Relaxed structures from a DFT study of one Mn atom on free-standing monolayer 1H-MoTe2 with two Te vacancies, one in each face and as close as they can be

They can include metastable forms and reference structures, such as a clean host or a free molecule. Learned potentials proposed many of the starting structures, and made any amorphous part.

A slab (MnMo21Te40, net moment 1 μB), relaxed in r2SCAN+rVV10:
62
Lattice="15.928 3.0653 0 -10.6187 12.2614 0 0 0 18" pbc="T T F"
Te -1.661 2.987 7.136
Te 1.722 2.982 7.137
Te -3.506 6.108 7.146
Te 0.024 6.138 7.142
Te 3.554 6.09 7.145
Te 7.117 6.098 7.146
Te -1.756 9.209 7.147
Te 1.806 9.203 7.147
Te 3.604 12.287 7.105
Te 7.057 12.282 7.108
Te 5.322 3.03 7.163
Te 8.948 3.063 7.165
Te 12.677 3.09 7.198
Te 10.687 6.098 7.157
Te -5.321 9.206 7.157
Te 5.332 9.175 7.156
Te 8.865 9.183 7.152
Te -7.304 12.281 7.194
Te -3.577 12.274 7.163
Te 0.046 12.282 7.161
Mo 3.531 4.04 8.939
Mo -3.469 4.05 8.939
Mo 0.028 4.088 8.943
Mo 7.127 4.062 8.945
Mo -5.287 7.137 8.938
Mo 1.798 7.149 8.938
Mo 5.334 7.112 8.94
Mo 8.888 7.126 8.942
Mo -1.747 7.154 8.938
Mo -7.138 10.211 8.936
Mo -3.538 10.224 8.941
Mo 0.032 10.219 8.939
Mo 3.579 10.231 8.941
Mo 7.088 10.223 8.942
Mo -1.754 13.279 8.945
Mo 1.874 13.282 8.937
Mo 5.331 13.321 8.939
Mo 1.363 0.994 8.956
Mo 10.763 4.07 8.954
Mo 14.63 4.064 8.958
Mo -5.391 13.264 8.955
Te -1.673 3.003 10.738
Te 1.732 2.997 10.735
Te 5.321 3.042 10.729
Te 8.939 3.059 10.729
Te 12.666 3.077 10.71
Te -3.506 6.111 10.731
Te 0.023 6.14 10.737
Te 3.552 6.092 10.731
Te 7.116 6.102 10.737
Te 10.685 6.109 10.733
Te -5.321 9.203 10.72
Te -1.755 9.207 10.731
Te 1.802 9.198 10.731
Te 5.331 9.166 10.727
Te 8.87 9.181 10.728
Te -7.295 12.267 10.712
Te -3.569 12.268 10.73
Te 0.048 12.278 10.72
Te 3.599 12.286 10.765
Te 7.065 12.281 10.763
Mn 5.358 14.944 10.895

A slab (MnMo21Te40, net moment 1 μB), relaxed in r2SCAN+rVV10:
62
Lattice="15.928 3.0653 0 -10.6187 12.2614 0 0 0 18" pbc="T T F"
Te 1.709 2.944 7.149
Te -1.704 2.96 7.145
Te 12.522 3.075 7.149
Te -7.205 12.256 7.145
Te 3.595 12.373 7.145
Te 7.001 12.374 7.149
Te 5.301 3.052 7.154
Te 8.888 3.074 7.159
Te -3.533 6.102 7.16
Te 0.005 6.106 7.157
Te 3.524 6.092 7.16
Te 7.077 6.131 7.152
Te 10.632 6.132 7.154
Te -5.336 9.204 7.157
Te -1.771 9.196 7.156
Te 1.789 9.218 7.16
Te 5.299 9.21 7.154
Te 8.82 9.228 7.159
Te -3.57 12.269 7.16
Te 0.017 12.28 7.157
Mo 1.508 0.861 8.935
Mo 5.249 1.021 8.946
Mo 14.426 3.943 8.935
Mo 0.004 4.04 8.946
Mo 3.513 4.025 8.946
Mo 7.089 4.084 8.947
Mo 10.683 4.097 8.946
Mo -1.766 7.14 8.945
Mo 5.298 7.145 8.947
Mo 12.418 7.103 8.946
Mo -5.315 7.15 8.945
Mo 1.772 7.151 8.946
Mo 8.844 7.165 8.947
Mo -7.124 10.237 8.946
Mo -3.555 10.22 8.945
Mo 0.007 10.229 8.945
Mo 3.566 10.27 8.946
Mo 7.036 10.271 8.945
Mo -1.771 13.288 8.946
Mo 1.806 13.312 8.946
Mo 5.298 13.59 8.935
Te -1.707 2.939 10.722
Te 1.709 2.923 10.719
Te 5.304 3.054 10.737
Te 8.888 3.074 10.732
Te 12.539 3.086 10.719
Te -3.532 6.102 10.732
Te 0.004 6.109 10.734
Te 3.525 6.092 10.732
Te 7.077 6.131 10.74
Te 10.629 6.134 10.736
Te -5.333 9.203 10.733
Te -1.771 9.196 10.735
Te 1.789 9.219 10.732
Te 5.299 9.206 10.736
Te 8.819 9.228 10.732
Te -7.223 12.269 10.722
Te -3.571 12.269 10.732
Te 0.015 12.278 10.734
Te 3.616 12.382 10.723
Te 6.984 12.384 10.719
Mn -0.001 0.001 10.855

A slab (MnMo21Te40, net moment 1 μB), relaxed in r2SCAN+rVV10:
62
Lattice="15.928 3.0653 0 -10.6187 12.2614 0 0 0 18" pbc="T T F"
Te -1.78 3.326 7.051
Te -5.21 9.161 7.133
Te 7.281 11.975 7.061
Te 5.127 2.901 7.224
Te 1.548 3.012 7.158
Te 8.854 3.034 7.236
Te 7.045 6.003 7.215
Te 3.495 6.06 7.242
Te 10.653 6.093 7.185
Te -3.511 6.186 7.181
Te 0.028 6.268 7.18
Te 5.332 9.118 7.185
Te 8.928 9.08 7.246
Te -1.721 9.268 7.227
Te 1.855 9.305 7.209
Te 0.021 12.306 7.151
Te 12.619 3.16 7.282
Te -3.685 12.272 7.254
Te 3.886 12.447 7.32
Te -7.746 12.064 7.367
Mo 0.915 1.195 9.001
Mo 3.381 3.959 9.001
Mo 6.969 3.953 9.001
Mo 10.67 4.11 9.001
Mo -3.578 4.169 9
Mo -0.053 4.25 9.001
Mo 14.335 4.678 9
Mo 8.867 7.007 9
Mo 5.312 7.091 9.001
Mo -5.224 7.178 9
Mo -1.749 7.196 9.001
Mo 1.773 7.242 9.001
Mo -6.986 9.901 9
Mo 7.106 10.096 9.001
Mo -3.557 10.214 9.001
Mo 3.684 10.234 9.001
Mo 0.072 10.313 9.001
Mo -5.642 13.13 9.001
Mo -1.771 13.248 9.001
Mo 1.748 13.237 9.001
Mo 6.231 13.418 9.001
Mn 4.001 14.578 9.005
Te -7.746 12.064 10.634
Te 12.619 3.161 10.72
Te -3.685 12.272 10.747
Te 3.886 12.446 10.684
Te 5.128 2.9 10.778
Te 1.548 3.012 10.843
Te 8.854 3.035 10.765
Te 7.045 6.003 10.786
Te 3.495 6.06 10.76
Te 10.652 6.093 10.816
Te -3.512 6.186 10.82
Te 0.028 6.268 10.822
Te 5.332 9.118 10.817
Te 8.928 9.08 10.755
Te -1.722 9.268 10.774
Te 1.855 9.305 10.793
Te -1.78 3.325 10.949
Te -5.21 9.161 10.868
Te 7.282 11.975 10.941
Te 0.021 12.306 10.851

A slab (MnMo21Te40, net moment 1 μB), relaxed in r2SCAN+rVV10:
62
Lattice="15.928 3.0653 0 -10.6187 12.2614 0 0 0 18" pbc="T T F"
Te 3.227 11.968 6.869
Te 12.67 3.123 7.234
Te 1.679 9.099 7.248
Te -0.197 12.208 7.153
Te 8.854 3.037 7.316
Te -1.668 3.108 7.291
Te 1.687 3.121 7.335
Te 7.073 6.069 7.34
Te 10.662 6.107 7.305
Te 5.341 9.138 7.279
Te -5.367 9.163 7.329
Te -1.857 9.186 7.334
Te 8.855 9.173 7.342
Te 5.207 2.997 7.392
Te -3.556 6.105 7.365
Te 3.513 6.096 7.38
Te -0.033 6.175 7.351
Te -3.73 12.254 7.372
Te 6.887 12.312 7.534
Te -7.534 12.21 7.61
Mn 4.19 14.016 8.152
Mo 1.635 13.17 8.86
Mo 10.726 4.054 9.046
Mo 3.502 10.13 8.968
Mo 7.055 4.028 9.13
Mo 14.719 4.305 9.107
Mo 5.312 7.144 9.129
Mo 8.869 7.099 9.118
Mo 12.43 7.093 9.132
Mo 1.736 7.176 9.15
Mo -3.619 10.2 9.145
Mo -0.022 10.242 9.051
Mo -1.816 13.233 9.084
Mo 5.127 0.992 9.203
Mo 3.489 4.072 9.197
Mo -0.01 4.19 9.192
Mo -5.325 7.138 9.163
Mo -1.794 7.163 9.15
Mo 7.078 10.117 9.163
Mo 1.344 1.365 9.283
Mo -7.018 10.042 9.252
Mo 6.312 14.14 9.477
Te 3.814 12.482 10.376
Te 12.708 3.017 10.654
Te 0.036 12.285 10.844
Te 8.933 3.031 10.851
Te 10.668 6.028 10.889
Te -3.541 6.078 10.933
Te 7.083 6.081 10.912
Te 3.533 6.159 10.942
Te -1.77 9.245 10.898
Te 5.239 9.21 10.897
Te 1.768 9.287 10.874
Te -3.616 12.264 10.919
Te -1.705 3.043 11.003
Te 5.273 3.033 10.965
Te -0.028 6.229 10.985
Te -5.245 9.13 11.038
Te 8.865 9.105 10.952
Te -7.409 12.247 10.98
Te 1.691 3.207 11.131
Te 7.181 12.122 11.111

A slab (MnMo21Te40, net moment 3 μB), relaxed in r2SCAN+rVV10:
62
Lattice="15.928 3.0653 0 -10.6187 12.2614 0 0 0 18" pbc="T T F"
Te -1.793 3.289 6.976
Te 7.243 12.2 7.068
Te -0.018 12.269 7.14
Te 5.206 3.014 7.202
Te 8.814 3.078 7.213
Te 12.41 3.129 7.227
Te 3.485 6.042 7.234
Te 0.02 6.149 7.213
Te 7.036 6.107 7.211
Te -3.543 6.202 7.181
Te 10.621 6.168 7.207
Te -5.229 9.187 7.181
Te -1.719 9.218 7.208
Te 5.321 9.2 7.21
Te 8.862 9.172 7.202
Te 1.832 9.263 7.22
Te -7.156 12.148 7.164
Te -3.562 12.277 7.224
Te 1.563 2.712 7.304
Te 3.741 12.468 7.289
Mo 1.603 0.359 9
Mo 3.412 3.933 9
Mo -0.15 4.072 9
Mo 7 4.053 9
Mo 10.59 4.125 9
Mo -3.537 4.189 9
Mo 13.856 4.717 9
Mo 5.279 7.133 9
Mo 8.836 7.134 9
Mo -5.297 7.168 9
Mo -1.771 7.167 9
Mo 1.768 7.186 9
Mo -6.992 10.137 9
Mo -3.501 10.215 9
Mo 7.118 10.201 9
Mo 0.036 10.277 9
Mo 3.62 10.288 9
Mo -5.396 13.249 9
Mo 1.648 13.247 9
Mo -1.749 13.29 9
Mo 5.897 13.336 9
Mn 3.838 14.683 9.002
Te 1.563 2.712 10.696
Te 3.741 12.467 10.712
Te 5.206 3.014 10.798
Te 8.814 3.078 10.788
Te 12.409 3.129 10.774
Te 3.485 6.042 10.766
Te 0.02 6.148 10.787
Te 7.036 6.107 10.789
Te -3.543 6.203 10.818
Te 10.621 6.169 10.793
Te -5.229 9.187 10.818
Te -1.719 9.217 10.792
Te 5.321 9.2 10.79
Te 8.862 9.172 10.797
Te 1.832 9.263 10.781
Te -7.156 12.148 10.835
Te -3.562 12.277 10.776
Te 7.243 12.199 10.932
Te -0.018 12.269 10.861
Te -1.793 3.29 11.024

A slab (MnMo21Te40, net moment 1 μB), relaxed in r2SCAN+rVV10:
62
Lattice="15.928 3.0653 0 -10.6187 12.2614 0 0 0 18" pbc="T T F"
Te 12.301 2.933 6.868
Te 1.836 3.231 6.889
Te -1.596 2.795 7.02
Te 10.661 6.123 7.035
Te 0.021 6.227 6.961
Te 3.607 6.197 7.047
Te -0.075 12.195 7.015
Te 3.523 12.337 6.997
Te 5.329 3.005 7.103
Te 8.824 3.053 7.058
Te -3.507 6.071 7.081
Te 7.116 6.167 7.089
Te -1.816 9.179 7.102
Te 1.813 9.229 7.068
Te 5.37 9.297 7.112
Te 8.832 9.294 7.149
Te -3.622 12.222 7.126
Te -5.353 9.224 7.156
Te 6.957 12.57 7.347
Te -7.413 12.398 7.626
Mo 0.521 1.469 8.522
Mo 14.069 3.554 8.716
Mo 0.118 4.236 8.747
Mo 3.624 4.144 8.837
Mo 10.653 4.058 8.803
Mo 12.502 7.017 8.796
Mo 1.786 7.154 8.837
Mo -0.001 10.199 8.85
Mo 1.682 13.231 8.808
Mo 7.082 4.101 8.871
Mo -5.246 7.145 8.916
Mo -1.719 7.1 8.855
Mo 5.342 7.204 8.882
Mo 8.908 7.169 8.87
Mo -3.554 10.194 8.95
Mo 3.567 10.291 8.869
Mo -1.777 13.25 8.85
Mo 4.836 13.668 8.894
Mo 5.4 1.041 9.032
Mo 7.05 10.334 8.955
Mo -6.918 10.166 9.141
Mn -8.928 11.956 9.849
Te -1.501 2.704 10.39
Te 1.818 2.88 10.464
Te 8.888 3.068 10.62
Te -3.442 5.977 10.628
Te 10.726 6.084 10.608
Te 1.797 9.202 10.635
Te -0.026 12.218 10.649
Te 12.378 2.973 10.664
Te 5.34 3.13 10.722
Te 0.053 6.104 10.671
Te 3.552 6.155 10.658
Te 7.131 6.164 10.66
Te -1.722 9.133 10.666
Te 8.867 9.223 10.684
Te 5.304 9.253 10.695
Te 3.447 12.336 10.709
Te -5.169 9.059 10.847
Te -3.415 12.239 10.752
Te 6.885 12.484 10.766
Te -6.673 12.145 11.132

A slab (MnMo21Te40, net moment 3 μB), relaxed in r2SCAN+rVV10:
62
Lattice="15.928 3.0653 0 -10.6187 12.2614 0 0 0 18" pbc="T T F"
Te 1.903 3.487 6.874
Te -0.01 6.288 7.149
Te -1.668 2.771 7.229
Te 12.39 2.958 7.271
Te 5.371 3.07 7.29
Te -3.526 6.083 7.317
Te 10.638 6.114 7.31
Te 7.109 6.203 7.343
Te 3.63 6.297 7.261
Te -5.324 9.207 7.332
Te -1.809 9.216 7.339
Te 1.781 9.266 7.342
Te -3.587 12.245 7.349
Te -0.074 12.248 7.335
Te 3.449 12.314 7.315
Te 8.864 3.079 7.352
Te 8.799 9.311 7.395
Te 5.337 9.35 7.386
Te -7.235 12.378 7.524
Te 6.9 12.653 7.61
Mn 0.598 1.616 8.139
Mo 0.053 4.233 8.859
Mo 3.615 4.195 8.977
Mo 12.474 7.036 9.049
Mo 14.241 3.479 9.093
Mo 7.082 4.134 9.121
Mo 10.679 4.074 9.121
Mo -1.735 7.126 9.079
Mo -5.273 7.171 9.139
Mo 1.764 7.157 9.056
Mo 5.344 7.248 9.141
Mo 8.893 7.189 9.13
Mo -0.031 10.222 9.135
Mo -1.815 13.274 9.142
Mo 5.351 1.068 9.175
Mo -3.577 10.207 9.163
Mo 3.529 10.276 9.18
Mo 7.032 10.375 9.212
Mo 1.668 13.242 9.168
Mo -6.905 10.226 9.257
Mo 4.8 13.475 9.271
Mo -9.091 11.975 9.475
Te 1.742 2.711 10.371
Te -1.55 2.782 10.652
Te 0.036 6.044 10.849
Te 5.275 3.138 10.897
Te 8.862 3.097 10.906
Te -3.466 6.015 10.856
Te 3.527 6.139 10.867
Te 10.712 6.128 10.889
Te 7.117 6.185 10.922
Te -1.773 9.138 10.913
Te 1.743 9.16 10.907
Te 8.853 9.258 10.928
Te 12.427 3.013 10.986
Te -5.228 9.114 11.036
Te 5.308 9.275 10.975
Te -0.092 12.232 10.961
Te -3.535 12.257 10.97
Te 6.92 12.54 10.979
Te -6.929 12.215 11.126
Te 3.365 12.259 11.113

A slab (MnMo21Te40, net moment 5 μB), relaxed in r2SCAN+rVV10:
62
Lattice="15.928 3.0653 0 -10.6187 12.2614 0 0 0 18" pbc="T T F"
Te -1.774 3.331 7.051
Te -5.203 9.167 7.132
Te 7.287 11.983 7.06
Te 0.027 12.312 7.15
Te 5.135 2.907 7.223
Te 1.553 3.018 7.158
Te 8.861 3.041 7.236
Te 7.051 6.011 7.215
Te 3.502 6.065 7.242
Te 10.658 6.101 7.184
Te -3.505 6.192 7.18
Te 0.035 6.274 7.179
Te 5.338 9.126 7.184
Te 8.934 9.089 7.246
Te -1.714 9.275 7.227
Te 1.862 9.312 7.207
Te 12.624 3.166 7.28
Te -3.677 12.278 7.253
Te 3.89 12.453 7.317
Te -7.737 12.071 7.367
Mo 0.92 1.201 9
Mo 3.387 3.964 9
Mo 6.975 3.96 9
Mo 10.677 4.116 8.999
Mo -3.571 4.176 9
Mo -0.047 4.255 9
Mo 14.34 4.684 9
Mo 8.873 7.015 9
Mo 5.318 7.1 9
Mo -5.217 7.185 9
Mo -1.741 7.203 9
Mo 1.78 7.249 9
Mo -6.978 9.907 9
Mo 7.111 10.105 9
Mo -3.551 10.22 9
Mo 3.689 10.242 9
Mo 0.081 10.319 9
Mo -5.633 13.137 9
Mo 1.754 13.242 9
Mo -1.763 13.254 9
Mo 6.237 13.426 9
Mn 4.006 14.583 8.998
Te -7.737 12.071 10.633
Te 12.624 3.166 10.719
Te -3.677 12.278 10.746
Te 3.89 12.453 10.682
Te 5.135 2.907 10.777
Te 1.554 3.018 10.842
Te 8.861 3.041 10.764
Te 7.051 6.011 10.785
Te 3.502 6.066 10.758
Te 10.658 6.1 10.815
Te -3.505 6.192 10.82
Te 0.035 6.274 10.82
Te 5.338 9.126 10.816
Te 8.934 9.088 10.754
Te -1.714 9.275 10.773
Te 1.862 9.312 10.793
Te 0.028 12.312 10.85
Te -1.774 3.331 10.949
Te -5.203 9.167 10.868
Te 7.287 11.983 10.94

A slab (MnMo21Te40, net moment 1 μB), relaxed in r2SCAN+rVV10:
62
Lattice="15.928 3.0653 0 -10.6187 12.2614 0 0 0 18" pbc="T T F"
Te 1.691 3.21 6.868
Te 7.182 12.123 6.889
Te -1.704 3.045 6.997
Te 5.274 3.035 7.035
Te -0.028 6.232 7.015
Te -5.244 9.132 6.961
Te 8.865 9.107 7.048
Te -7.408 12.249 7.019
Te 8.935 3.033 7.149
Te 10.668 6.029 7.112
Te -3.54 6.08 7.068
Te 7.084 6.083 7.089
Te 3.533 6.161 7.058
Te -1.77 9.248 7.102
Te 5.239 9.212 7.103
Te 1.769 9.29 7.126
Te -3.616 12.266 7.082
Te 0.038 12.288 7.156
Te 12.709 3.019 7.347
Te 3.818 12.485 7.627
Mo 6.313 14.143 8.521
Mo 1.344 1.368 8.716
Mo -7.017 10.044 8.747
Mo 5.128 0.994 8.797
Mo 3.489 4.074 8.803
Mo -0.01 4.192 8.808
Mo -5.324 7.14 8.837
Mo -1.794 7.165 8.85
Mo 7.079 10.119 8.837
Mo 7.056 4.03 8.871
Mo 14.72 4.307 8.894
Mo 5.312 7.146 8.871
Mo 8.869 7.101 8.882
Mo 12.43 7.095 8.869
Mo 1.736 7.178 8.85
Mo -3.619 10.202 8.855
Mo -0.021 10.245 8.95
Mo -1.815 13.234 8.916
Mo 10.727 4.056 8.955
Mo 3.503 10.132 9.032
Mo 1.637 13.172 9.141
Mn 4.194 14.018 9.85
Te -7.535 12.212 10.389
Te 6.886 12.315 10.464
Te 5.207 2.999 10.608
Te -3.556 6.107 10.635
Te 3.514 6.098 10.62
Te -0.032 6.177 10.649
Te -3.73 12.257 10.628
Te 8.855 3.039 10.684
Te -1.667 3.111 10.709
Te 1.687 3.123 10.664
Te 7.074 6.071 10.66
Te 10.663 6.11 10.695
Te 5.342 9.14 10.722
Te -5.367 9.165 10.671
Te -1.857 9.189 10.666
Te 8.856 9.176 10.658
Te 12.672 3.125 10.767
Te 1.68 9.102 10.753
Te -0.196 12.211 10.847
Te 3.228 11.97 11.132
